Relaxed structures from a DFT study of gaseous TeEt2; name: diethyltellurium

They can include metastable forms and fragments. An ion may have rearranged or come apart. Learned potentials proposed many of the starting structures.

The neutral form of TeEt2 (4 C, 10 H and 1 Te atoms, singlet), relaxed in ωB97X-D3(BJ):
15
pbc="F F F"
Te -1.53 1.134 -0.332
C -0.766 -1.461 1.144
C -0.909 0.036 1.386
H -1.709 -1.898 0.783
H -0.477 -1.983 2.073
H 0.01 -1.675 0.392
H 0.026 0.482 1.754
H -1.683 0.248 2.139
C 1.474 0.936 -0.991
C 0.113 0.554 -1.559
H 1.543 2.022 -0.82
H 1.664 0.435 -0.029
H 2.284 0.643 -1.68
H -0.074 1.054 -2.521
H 0.036 -0.527 -1.74

The cation of TeEt2 (4 C, 10 H and 1 Te atoms, charge +1, doublet), relaxed in ωB97X-D3(BJ):
15
pbc="F F F"
Te -1.52 1.119 -0.329
C -0.716 -1.44 1.127
C -0.928 0.049 1.393
H -1.624 -1.923 0.736
H -0.461 -1.934 2.077
H 0.112 -1.623 0.427
H -0.015 0.551 1.751
H -1.726 0.24 2.124
C 1.456 0.893 -0.966
C 0.095 0.566 -1.574
H 1.565 1.966 -0.746
H 1.649 0.322 -0.046
H 2.239 0.624 -1.691
H -0.087 1.101 -2.518
H -0.038 -0.511 -1.766

The anion of TeEt2 (4 C, 10 H and 1 Te atoms, charge -1, doublet), relaxed in ωB97X-D3(BJ):
15
pbc="F F F"
Te -2.13 1.288 -1.143
C -0.371 -1.478 1.272
C -0.228 -0.391 2.281
H -1.173 -1.229 0.559
H -0.582 -2.458 1.741
H 0.559 -1.608 0.68
H 0.388 -0.527 3.178
H -0.644 0.599 2.07
C 0.973 1.163 -1.175
C -0.234 0.518 -1.851
H 0.967 2.255 -1.331
H 0.95 0.997 -0.086
H 1.934 0.764 -1.562
H -0.19 0.68 -2.94
H -0.22 -0.572 -1.69
